Relaxed structures from a DFT study of interstitial Cu at the coherent twin boundary on (111) in Ge (Fd-3m)

They can include metastable forms, forms that only their symmetry keeps from distorting, and reference structures, such as a clean host or a free molecule. Many lattices were held, and may come from another functional. Learned potentials proposed many of the starting structures, and made any amorphous part.

A periodic cell with the fault and a point defect at one site (1 Cu and 240 Ge atoms, charge +1), relaxed in r2SCAN:
241
Lattice="12.0491 -6.9566 0 0 13.9131 0 0 0 32.8123" pbc="T T T"
Ge 6.036 -3.484 -0.002
Ge 2.009 3.491 -0.001
Ge 10.03 3.473 -0.002
Cu 2.01 -1.097 0.814
Ge 10.039 -3.478 2.453
Ge 4.037 0.009 2.462
Ge 8.035 -0.001 2.453
Ge 2.009 3.487 2.452
Ge 6.026 3.479 2.453
Ge 10.033 3.471 2.452
Ge 0 6.953 2.452
Ge 4.017 6.953 2.452
Ge 8.031 6.956 2.453
Ge 12.029 6.966 2.462
Ge 2.008 10.413 2.466
Ge 6.033 10.427 2.452
Ge 8.039 -4.642 3.277
Ge 6.038 -1.174 3.275
Ge 10.042 -1.16 3.275
Ge 0.006 2.334 3.274
Ge 4.013 2.333 3.274
Ge 8.028 2.315 3.277
Ge 12.034 2.313 3.275
Ge 2.009 5.803 3.277
Ge 6.025 5.796 3.275
Ge 10.029 5.783 3.275
Ge 4.033 9.269 3.275
Ge 2.009 12.75 3.338
Ge 8.032 -4.639 5.731
Ge 12.045 -4.637 5.729
Ge 6.029 -1.159 5.73
Ge 10.041 -1.161 5.73
Ge 4.021 2.319 5.73
Ge 8.034 2.318 5.731
Ge 2.009 5.794 5.731
Ge 6.025 5.795 5.73
Ge 10.037 5.798 5.73
Ge 0.001 9.269 5.73
Ge 4.017 9.268 5.731
Ge 2.009 -1.159 5.795
Ge 10.041 -5.797 6.553
Ge 4.033 -2.329 6.558
Ge 8.036 -2.32 6.553
Ge 2.009 1.177 6.559
Ge 6.028 1.159 6.553
Ge 10.041 1.157 6.553
Ge 0 4.638 6.552
Ge 4.018 4.638 6.553
Ge 8.032 4.636 6.553
Ge 12.036 4.628 6.558
Ge 2.009 8.112 6.553
Ge 6.027 8.113 6.553
Ge 10.043 -5.798 9.031
Ge 4.02 -2.322 9.037
Ge 8.035 -2.32 9.031
Ge 2.01 1.161 9.038
Ge 6.026 1.158 9.032
Ge 10.042 1.158 9.031
Ge 0.001 4.637 9.031
Ge 4.018 4.637 9.031
Ge 8.034 4.636 9.031
Ge 2.01 8.115 9.031
Ge 6.027 8.114 9.031
Ge -0.001 11.592 9.037
Ge 8.033 -4.639 9.851
Ge 12.048 -4.638 9.853
Ge 2.009 -1.161 9.851
Ge 6.027 -1.16 9.853
Ge 10.042 -1.161 9.851
Ge 4.019 2.319 9.853
Ge 8.033 2.317 9.851
Ge 2.009 5.795 9.851
Ge 6.025 5.795 9.851
Ge 10.04 5.796 9.852
Ge 0 9.272 9.852
Ge 4.017 9.271 9.853
Ge 8.034 -4.638 12.306
Ge 2.01 -1.16 12.306
Ge 6.027 -1.16 12.308
Ge 10.042 -1.16 12.306
Ge 0.001 2.319 12.308
Ge 4.019 2.319 12.308
Ge 8.034 2.319 12.307
Ge 2.01 5.797 12.306
Ge 6.026 5.797 12.306
Ge 10.042 5.797 12.307
Ge 0.002 9.275 12.307
Ge 4.018 9.274 12.308
Ge 6.025 -3.479 13.122
Ge 10.041 -3.478 13.122
Ge 0.001 -0.001 13.121
Ge 4.017 0 13.122
Ge 8.034 0 13.122
Ge 2.009 3.478 13.122
Ge 6.026 3.478 13.122
Ge 10.042 3.478 13.121
Ge 0.001 6.956 13.122
Ge 4.017 6.955 13.122
Ge 8.033 6.956 13.122
Ge 2.009 10.434 13.122
Ge 6.025 -3.478 15.58
Ge 10.041 -3.477 15.58
Ge 0.001 0.001 15.579
Ge 4.017 0.001 15.58
Ge 8.034 0.001 15.58
Ge 2.009 3.479 15.58
Ge 6.026 3.479 15.58
Ge 10.042 3.479 15.579
Ge 0.001 6.957 15.579
Ge 4.017 6.957 15.58
Ge 8.033 6.958 15.579
Ge 2.009 10.436 15.579
Ge 10.041 -5.797 16.394
Ge 4.016 -2.318 16.395
Ge 8.032 -2.318 16.395
Ge 2.008 1.16 16.395
Ge 6.025 1.16 16.395
Ge 10.041 1.16 16.395
Ge 0 4.638 16.395
Ge 4.016 4.638 16.395
Ge 8.033 4.638 16.395
Ge 2.008 8.116 16.394
Ge 6.024 8.116 16.395
Ge 0 11.595 16.395
Ge 10.041 -5.795 18.852
Ge 4.017 -2.318 18.853
Ge 8.033 -2.317 18.853
Ge 2.008 1.161 18.853
Ge 6.025 1.161 18.852
Ge 10.041 1.161 18.852
Ge 0 4.639 18.853
Ge 4.016 4.639 18.853
Ge 8.033 4.639 18.852
Ge 2.008 8.117 18.852
Ge 6.025 8.117 18.853
Ge 0 11.596 18.852
Ge 8.032 -4.636 19.667
Ge 2.008 -1.158 19.668
Ge 6.024 -1.158 19.667
Ge 10.04 -1.158 19.667
Ge -0.001 2.32 19.667
Ge 4.016 2.32 19.667
Ge 8.032 2.32 19.667
Ge 2.008 5.798 19.667
Ge 6.024 5.798 19.667
Ge 10.04 5.799 19.667
Ge -0.001 9.277 19.667
Ge 4.015 9.276 19.667
Ge 8.034 -4.635 22.123
Ge 2.008 -1.157 22.123
Ge 6.026 -1.157 22.122
Ge 10.042 -1.157 22.122
Ge 0 2.321 22.122
Ge 4.017 2.321 22.122
Ge 8.033 2.321 22.122
Ge 2.009 5.8 22.122
Ge 6.025 5.799 22.122
Ge 10.041 5.8 22.122
Ge 0 9.278 22.122
Ge 4.017 9.277 22.122
Ge 6.024 -3.476 22.94
Ge 10.04 -3.476 22.942
Ge -0.001 0.002 22.941
Ge 4.016 0.002 22.941
Ge 8.033 0.002 22.942
Ge 2.007 3.48 22.941
Ge 6.024 3.48 22.941
Ge 10.04 3.48 22.94
Ge 0 6.959 22.941
Ge 4.016 6.958 22.942
Ge 8.032 6.958 22.941
Ge 2.008 10.436 22.94
Ge 12.047 -6.954 25.418
Ge 6.024 -3.477 25.417
Ge 10.04 -3.475 25.42
Ge 4.017 0.002 25.419
Ge 8.033 0.002 25.42
Ge 2.007 3.48 25.418
Ge 6.024 3.48 25.419
Ge 10.041 3.481 25.417
Ge -0.001 6.958 25.419
Ge 4.016 6.957 25.42
Ge 8.031 6.958 25.42
Ge 2.008 10.434 25.418
Ge 8.032 -4.635 26.237
Ge 2.008 -1.158 26.231
Ge 6.025 -1.158 26.238
Ge 10.042 -1.157 26.241
Ge 0 2.321 26.238
Ge 4.016 2.321 26.238
Ge 8.034 2.322 26.237
Ge 2.008 5.799 26.239
Ge 6.025 5.799 26.241
Ge 10.041 5.799 26.238
Ge -0.001 9.277 26.238
Ge 4.018 9.277 26.238
Ge 8.027 -4.633 28.691
Ge 6.027 -1.16 28.693
Ge 10.04 -1.158 28.696
Ge 0 2.325 28.693
Ge 4.015 2.324 28.694
Ge 8.037 2.323 28.691
Ge 12.045 2.318 28.693
Ge 2.007 5.796 28.694
Ge 6.023 5.798 28.696
Ge 10.037 5.797 28.693
Ge 4.019 9.275 28.693
Ge 2.007 12.753 28.685
Ge 10.039 -5.794 29.497
Ge 4.013 -2.316 29.5
Ge 8.034 -2.317 29.515
Ge 2.008 1.155 29.499
Ge 6.026 1.163 29.497
Ge 10.04 1.16 29.515
Ge 0 4.641 29.515
Ge 4.016 4.641 29.515
Ge 8.031 4.64 29.515
Ge 2.008 8.118 29.502
Ge 6.025 8.116 29.515
Ge 0.002 11.597 29.5
Ge 9.983 -5.759 31.952
Ge 4.037 -2.325 31.961
Ge 8.029 -2.315 31.972
Ge 2.008 1.181 31.96
Ge 6.082 1.198 31.952
Ge 10.044 1.161 31.972
Ge 0.001 4.639 31.972
Ge 4.014 4.639 31.972
Ge 8.035 4.642 31.972
Ge 12.028 4.632 31.961
Ge 2.008 8.071 31.958
Ge 6.021 8.118 31.972
Ge 10.04 -3.458 32.808
Ge 4.08 0.034 32.773
Ge 8.047 -0.003 32.808
Ge 12.041 -0.003 32.807
Ge 6.026 3.499 32.808
Ge 4.025 6.953 32.807
Ge 8.02 6.954 32.807
Ge 11.986 6.991 32.774
Ge 2.008 10.393 32.786

A periodic cell with the fault and a point defect at one site (1 Cu and 240 Ge atoms, charge +1), relaxed in r2SCAN:
241
Lattice="12.0491 -6.9566 0 0 13.9131 0 0 0 32.8123" pbc="T T T"
Ge 6.027 -3.478 2.441
Ge 10.041 -3.473 2.433
Ge 0.003 0 2.425
Ge 4.025 0.001 2.433
Ge 8.035 0.001 2.439
Ge 2.013 3.484 2.433
Ge 6.027 3.479 2.441
Ge 10.041 3.474 2.432
Ge 0.002 6.96 2.441
Ge 4.018 6.957 2.439
Ge 8.03 6.957 2.433
Ge 2.013 10.431 2.432
Ge 2.014 -1.16 3.229
Ge 0.003 2.321 3.228
Ge 10.042 5.797 3.229
Ge 8.04 -4.638 3.255
Ge 6.029 -1.159 3.256
Ge 10.044 -1.156 3.257
Ge 4.015 2.318 3.256
Ge 8.034 2.319 3.257
Ge 2.01 5.801 3.257
Ge 6.026 5.798 3.256
Ge 0.003 9.283 3.258
Ge 4.021 9.276 3.257
Ge 8.008 -4.619 5.715
Ge 2.031 -1.168 5.683
Ge 6.026 -1.158 5.711
Ge 10.046 -1.157 5.711
Ge 0.002 2.341 5.683
Ge 4.045 2.338 5.716
Ge 8.035 2.321 5.711
Ge 2.008 5.8 5.711
Ge 6.028 5.798 5.711
Ge 10.024 5.789 5.683
Ge 0.002 9.257 5.717
Ge 4.018 9.277 5.711
Ge 10.036 -5.792 6.511
Ge 4.026 -2.321 6.545
Ge 8.037 -2.305 6.546
Ge 2.018 1.163 6.511
Ge 6.036 1.156 6.546
Ge 10.037 1.159 6.546
Ge 0.003 4.646 6.545
Ge 8.03 4.636 6.545
Ge 4.018 4.652 6.546
Ge 2.017 8.117 6.546
Ge 6.019 8.113 6.546
Ge 0.004 11.603 6.518
Cu 0.003 0.065 7.789
Ge 4.025 -2.322 9.023
Ge 8.037 -2.305 9.022
Ge 6.035 1.155 9.023
Ge 10.036 1.159 9.023
Ge 0.003 4.646 9.023
Ge 8.029 4.635 9.023
Ge 4.017 4.652 9.023
Ge 2.017 8.116 9.023
Ge 6.019 8.112 9.023
Ge 0.003 11.603 9.049
Ge 10.036 -5.792 9.056
Ge 2.019 1.163 9.056
Ge 8.007 -4.619 9.852
Ge 2.03 -1.168 9.885
Ge 6.025 -1.159 9.857
Ge 10.045 -1.158 9.856
Ge 0.002 2.34 9.885
Ge 4.045 2.338 9.852
Ge 8.035 2.321 9.857
Ge 2.007 5.8 9.857
Ge 6.028 5.798 9.857
Ge 10.024 5.789 9.884
Ge 0.001 9.256 9.85
Ge 4.017 9.277 9.857
Ge 8.038 -4.64 12.312
Ge 2.011 -1.161 12.339
Ge 6.027 -1.16 12.312
Ge 10.042 -1.157 12.311
Ge 0.001 2.32 12.34
Ge 4.013 2.317 12.312
Ge 8.032 2.318 12.312
Ge 2.009 5.8 12.311
Ge 6.024 5.796 12.312
Ge 10.04 5.796 12.338
Ge 0.001 9.282 12.31
Ge 4.019 9.274 12.311
Ge 6.025 -3.479 13.127
Ge 10.038 -3.474 13.135
Ge 4.022 -0.001 13.135
Ge 8.033 -0.001 13.13
Ge 2.011 3.483 13.135
Ge 6.024 3.477 13.127
Ge 10.038 3.473 13.135
Ge 0 6.958 13.126
Ge 4.016 6.956 13.13
Ge 8.028 6.956 13.135
Ge 2.011 10.429 13.135
Ge 0 13.912 13.144
Ge 10.038 -3.478 15.592
Ge 4.017 0 15.592
Ge 8.032 -0.001 15.588
Ge 2.009 3.478 15.592
Ge 6.022 3.476 15.586
Ge 10.04 3.475 15.592
Ge -0.001 6.958 15.586
Ge 4.015 6.955 15.588
Ge 8.03 6.957 15.592
Ge 2.007 10.431 15.592
Ge 6.025 10.432 15.587
Ge -0.001 13.912 15.599
Ge 8.029 -2.32 16.407
Ge 12.047 -2.319 16.403
Ge 2.008 1.159 16.408
Ge 6.024 1.158 16.406
Ge 10.039 1.156 16.407
Ge 4.016 4.637 16.406
Ge 8.03 4.635 16.403
Ge 12.047 4.634 16.408
Ge 2.007 8.112 16.407
Ge 6.021 8.115 16.407
Ge 10.038 8.115 16.408
Ge 4.016 11.592 16.403
Ge 8.03 -2.321 18.864
Ge 12.047 -2.32 18.861
Ge 2.007 1.158 18.865
Ge 6.023 1.158 18.864
Ge 10.039 1.156 18.864
Ge 4.015 4.636 18.864
Ge 8.03 4.635 18.862
Ge 12.047 4.635 18.865
Ge 2.006 8.113 18.864
Ge 6.021 8.114 18.864
Ge 10.038 8.114 18.865
Ge 4.015 11.592 18.862
Ge 12.046 -4.64 19.677
Ge 6.021 -1.162 19.678
Ge 10.038 -1.163 19.678
Ge 4.015 2.317 19.678
Ge 8.03 2.316 19.678
Ge 12.046 2.315 19.678
Ge 2.005 5.794 19.678
Ge 6.022 5.795 19.678
Ge 10.037 5.794 19.677
Ge 4.013 9.273 19.678
Ge 8.029 9.273 19.679
Ge 2.006 12.751 19.677
Ge 12.048 -4.639 22.132
Ge 6.023 -1.161 22.132
Ge 10.04 -1.162 22.133
Ge 4.016 2.317 22.133
Ge 8.032 2.317 22.133
Ge 12.048 2.316 22.133
Ge 2.007 5.795 22.133
Ge 6.024 5.795 22.133
Ge 10.039 5.795 22.132
Ge 4.015 9.274 22.133
Ge 8.031 9.274 22.133
Ge 2.007 12.752 22.132
Ge 10.039 -3.481 22.951
Ge 4.014 -0.002 22.951
Ge 8.031 -0.003 22.951
Ge 12.047 -0.003 22.951
Ge 2.006 3.475 22.951
Ge 6.023 3.476 22.951
Ge 10.039 3.476 22.951
Ge 4.014 6.954 22.951
Ge 8.031 6.954 22.951
Ge 12.047 6.954 22.95
Ge 2.006 10.432 22.951
Ge 6.022 10.433 22.951
Ge 10.04 -3.481 25.429
Ge 4.015 -0.002 25.429
Ge 8.031 -0.002 25.429
Ge 12.048 -0.003 25.429
Ge 2.007 3.476 25.429
Ge 6.024 3.476 25.429
Ge 10.04 3.476 25.429
Ge 4.015 6.954 25.429
Ge 8.032 6.955 25.429
Ge 12.048 6.955 25.429
Ge 2.007 10.433 25.429
Ge 6.023 10.433 25.429
Ge 6.024 -1.161 26.248
Ge 10.041 -1.161 26.247
Ge 0 2.318 26.248
Ge 4.017 2.318 26.247
Ge 8.033 2.318 26.247
Ge 2.008 5.795 26.247
Ge 6.025 5.796 26.247
Ge 10.041 5.796 26.248
Ge 0 9.273 26.247
Ge 4.016 9.274 26.247
Ge 8.032 9.274 26.247
Ge 2.008 12.752 26.248
Ge 6.023 -1.161 28.702
Ge 10.04 -1.162 28.702
Ge -0.001 2.318 28.703
Ge 4.017 2.318 28.702
Ge 8.033 2.317 28.702
Ge 2.008 5.795 28.702
Ge 6.024 5.796 28.702
Ge 10.04 5.795 28.703
Ge -0.001 9.272 28.702
Ge 4.015 9.274 28.702
Ge 8.031 9.274 28.702
Ge 2.008 12.752 28.703
Ge 10.04 -5.798 29.516
Ge 4.017 -2.32 29.518
Ge 8.032 -2.32 29.516
Ge 2.009 1.159 29.515
Ge 6.026 1.159 29.517
Ge 10.041 1.157 29.516
Ge 0 4.637 29.518
Ge 4.017 4.637 29.516
Ge 8.032 4.636 29.518
Ge 2.008 8.114 29.516
Ge 6.024 8.115 29.516
Ge 0 11.592 29.515
Ge 10.04 -5.797 31.973
Ge 4.018 -2.32 31.977
Ge 8.032 -2.318 31.974
Ge 2.01 1.16 31.972
Ge 6.027 1.16 31.974
Ge 10.041 1.157 31.974
Ge 0.001 4.639 31.977
Ge 4.018 4.638 31.974
Ge 8.032 4.637 31.977
Ge 2.009 8.114 31.974
Ge 6.023 8.116 31.974
Ge 0.001 11.592 31.972
Ge 6.027 -3.479 32.793
Ge 10.04 -3.477 32.788
Ge 0.001 0 32.782
Ge 4.02 0.002 32.788
Ge 8.034 0 32.792
Ge 2.011 3.479 32.788
Ge 6.024 3.478 32.793
Ge 10.043 3.476 32.788
Ge 0.001 6.959 32.793
Ge 4.018 6.957 32.793
Ge 8.032 6.958 32.788
Ge 2.009 10.433 32.788

A periodic cell with the fault and a point defect at one site (1 Cu and 240 Ge atoms, charge +1), relaxed in r2SCAN:
241
Lattice="12.0491 -6.9566 0 0 13.9131 0 0 0 32.8123" pbc="T T T"
Ge 6.022 -3.477 2.437
Ge 10.031 -3.473 2.429
Ge 4.017 -0.019 2.422
Ge 8.035 -0.001 2.436
Ge 12.04 0.007 2.429
Ge 1.975 3.498 2.416
Ge 6.042 3.489 2.421
Ge 10.04 3.48 2.437
Ge 4.016 6.961 2.436
Ge 8.034 6.96 2.438
Ge 12.046 6.955 2.435
Ge 2.006 10.433 2.438
Ge 4.002 2.328 3.142
Ge 12.034 -4.637 3.242
Ge 2.001 5.812 3.242
Ge 8.03 -4.635 3.256
Ge 2.006 -1.159 3.255
Ge 6.031 -1.159 3.256
Ge 10.042 -1.159 3.258
Ge 8.036 2.315 3.256
Ge 12.047 2.321 3.257
Ge 6.024 5.801 3.256
Ge 10.04 5.798 3.257
Ge 4.017 9.278 3.257
Ge 4.07 2.286 5.576
Ge 8.035 -4.637 5.712
Ge 12.024 -4.63 5.695
Ge 6.04 -1.17 5.712
Ge 10.047 -1.163 5.715
Ge 8.049 2.31 5.712
Ge 1.988 5.814 5.695
Ge 6.079 5.807 5.715
Ge 10.053 5.8 5.712
Ge 0 9.272 5.712
Ge 4.019 9.263 5.712
Ge 2.026 12.701 5.715
Ge 4.045 -2.336 6.546
Ge 8.046 -2.324 6.544
Ge 1.963 1.12 6.48
Ge 6.043 1.149 6.534
Ge 10.052 1.152 6.544
Ge 0.006 4.635 6.544
Ge 8.062 4.623 6.546
Ge 4.028 4.698 6.48
Ge 2.008 8.122 6.544
Ge 6.032 8.122 6.545
Ge 10.036 8.114 6.544
Ge -0.001 11.586 6.545
Cu 3.261 2.756 7.784
Ge 4.044 -2.335 9.021
Ge 8.045 -2.323 9.023
Ge 6.043 1.15 9.034
Ge 10.051 1.152 9.023
Ge 0.006 4.635 9.024
Ge 8.061 4.623 9.021
Ge 12.048 4.629 9.022
Ge 2.007 8.123 9.024
Ge 6.031 8.122 9.023
Ge 10.035 8.115 9.024
Ge 1.963 1.12 9.089
Ge 4.027 4.698 9.088
Ge 8.034 -4.637 9.856
Ge 12.023 -4.629 9.872
Ge 6.039 -1.17 9.855
Ge 10.046 -1.163 9.853
Ge 8.048 2.311 9.855
Ge 1.988 5.815 9.872
Ge 6.078 5.808 9.853
Ge 10.052 5.8 9.856
Ge -0.001 9.272 9.856
Ge 4.019 9.264 9.856
Ge 2.025 12.7 9.853
Ge 4.069 2.286 9.993
Ge 8.029 -4.635 12.311
Ge 12.032 -4.636 12.325
Ge 6.029 -1.158 12.311
Ge 10.04 -1.158 12.31
Ge 8.034 2.316 12.311
Ge 12.045 2.322 12.311
Ge 1.999 5.813 12.325
Ge 6.023 5.801 12.312
Ge 10.038 5.799 12.311
Ge 4.015 9.279 12.311
Ge 2.004 12.754 12.312
Ge 4 2.329 12.426
Ge 6.021 -3.477 13.13
Ge 10.029 -3.473 13.138
Ge 4.015 -0.019 13.146
Ge 8.033 0 13.132
Ge 12.038 0.007 13.138
Ge 6.04 3.489 13.147
Ge 10.038 3.481 13.13
Ge 4.014 6.961 13.131
Ge 8.032 6.961 13.13
Ge 12.044 6.956 13.131
Ge 2.004 10.433 13.13
Ge 1.973 3.499 13.152
Ge 12.046 -6.956 15.589
Ge 6.021 -3.476 15.588
Ge 10.034 -3.474 15.594
Ge 4.013 -0.004 15.602
Ge 8.031 0.002 15.59
Ge 12.043 0.005 15.594
Ge 1.998 3.485 15.606
Ge 6.026 3.484 15.603
Ge 10.037 3.481 15.589
Ge 4.015 6.96 15.589
Ge 8.029 6.959 15.588
Ge 2.005 10.437 15.589
Ge 10.037 -5.795 16.404
Ge 8.026 -2.316 16.409
Ge 12.038 -2.313 16.415
Ge 2.002 1.16 16.408
Ge 6.022 1.16 16.407
Ge 10.035 1.163 16.409
Ge 4.012 4.642 16.408
Ge 8.034 4.643 16.412
Ge 12.045 4.638 16.405
Ge 2.004 8.118 16.405
Ge 6.021 8.119 16.405
Ge 4.012 11.59 16.412
Ge 10.037 -5.795 18.862
Ge 8.027 -2.316 18.865
Ge 12.042 -2.315 18.869
Ge 2.004 1.161 18.865
Ge 6.021 1.162 18.865
Ge 10.036 1.163 18.865
Ge 4.013 4.641 18.865
Ge 8.031 4.642 18.867
Ge 12.045 4.64 18.863
Ge 2.004 8.119 18.863
Ge 6.021 8.119 18.863
Ge 4.012 11.594 18.867
Ge 8.028 -4.636 19.677
Ge 12.044 -4.635 19.679
Ge 6.019 -1.157 19.68
Ge 10.033 -1.156 19.681
Ge 4.011 2.321 19.678
Ge 8.028 2.322 19.679
Ge 12.045 2.321 19.677
Ge 2.003 5.8 19.679
Ge 6.02 5.8 19.678
Ge 10.038 5.8 19.68
Ge 4.012 9.276 19.68
Ge 2.003 12.755 19.678
Ge 8.03 -4.635 22.132
Ge 12.046 -4.635 22.133
Ge 2.005 -1.157 22.132
Ge 6.021 -1.157 22.133
Ge 10.037 -1.156 22.134
Ge 4.014 2.322 22.132
Ge 8.03 2.322 22.133
Ge 12.047 2.321 22.132
Ge 2.006 5.8 22.133
Ge 6.022 5.8 22.132
Ge 10.039 5.8 22.133
Ge 4.014 9.277 22.133
Ge 12.046 -6.954 22.951
Ge 6.021 -3.477 22.951
Ge 10.037 -3.476 22.951
Ge 4.012 0.002 22.951
Ge 8.028 0.003 22.951
Ge 12.046 0.002 22.95
Ge 2.005 3.48 22.951
Ge 6.021 3.481 22.95
Ge 10.038 3.481 22.951
Ge 4.013 6.958 22.951
Ge 8.03 6.959 22.951
Ge 2.005 10.436 22.951
Ge 12.047 -6.954 25.427
Ge 6.022 -3.477 25.428
Ge 10.038 -3.476 25.428
Ge 4.013 0.002 25.428
Ge 8.029 0.003 25.428
Ge 12.046 0.002 25.428
Ge 2.005 3.48 25.428
Ge 6.022 3.481 25.428
Ge 10.039 3.48 25.428
Ge 4.014 6.958 25.428
Ge 8.03 6.959 25.428
Ge 2.006 10.436 25.428
Ge 8.031 -4.635 26.247
Ge 12.047 -4.635 26.246
Ge 2.006 -1.158 26.246
Ge 6.022 -1.157 26.246
Ge 10.038 -1.156 26.245
Ge 4.015 2.321 26.247
Ge 8.031 2.322 26.246
Ge 12.047 2.321 26.247
Ge 2.006 5.8 26.246
Ge 6.023 5.8 26.246
Ge 10.04 5.8 26.245
Ge 4.015 9.277 26.245
Ge 8.03 -4.636 28.701
Ge 12.046 -4.636 28.7
Ge 2.005 -1.159 28.701
Ge 6.021 -1.158 28.7
Ge 10.036 -1.156 28.698
Ge 4.014 2.321 28.701
Ge 8.03 2.321 28.7
Ge 12.047 2.32 28.701
Ge 2.005 5.799 28.7
Ge 6.023 5.799 28.701
Ge 10.04 5.8 28.699
Ge 4.014 9.275 28.699
Ge 10.039 -5.796 29.517
Ge 8.03 -2.316 29.514
Ge 12.044 -2.315 29.51
Ge 2.006 1.161 29.514
Ge 6.023 1.161 29.515
Ge 10.038 1.162 29.514
Ge 4.015 4.641 29.514
Ge 8.033 4.641 29.512
Ge 12.047 4.639 29.516
Ge 2.007 8.118 29.517
Ge 6.023 8.118 29.516
Ge 4.014 11.594 29.512
Ge 10.04 -5.796 31.975
Ge 8.029 -2.317 31.971
Ge 12.041 -2.314 31.965
Ge 2.005 1.16 31.971
Ge 6.025 1.16 31.972
Ge 10.037 1.163 31.971
Ge 4.015 4.641 31.971
Ge 8.036 4.642 31.968
Ge 12.047 4.638 31.974
Ge 2.007 8.117 31.975
Ge 6.024 8.118 31.974
Ge 4.015 11.589 31.968
Ge 6.024 -3.477 32.79
Ge 10.037 -3.475 32.785
Ge 0 0 32.789
Ge 4.016 -0.005 32.778
Ge 8.033 0.001 32.79
Ge 12.045 0.004 32.785
Ge 2.001 3.484 32.774
Ge 6.029 3.483 32.777
Ge 10.04 3.48 32.791
Ge 4.017 6.959 32.79
Ge 8.032 6.959 32.791
Ge 2.007 10.436 32.791
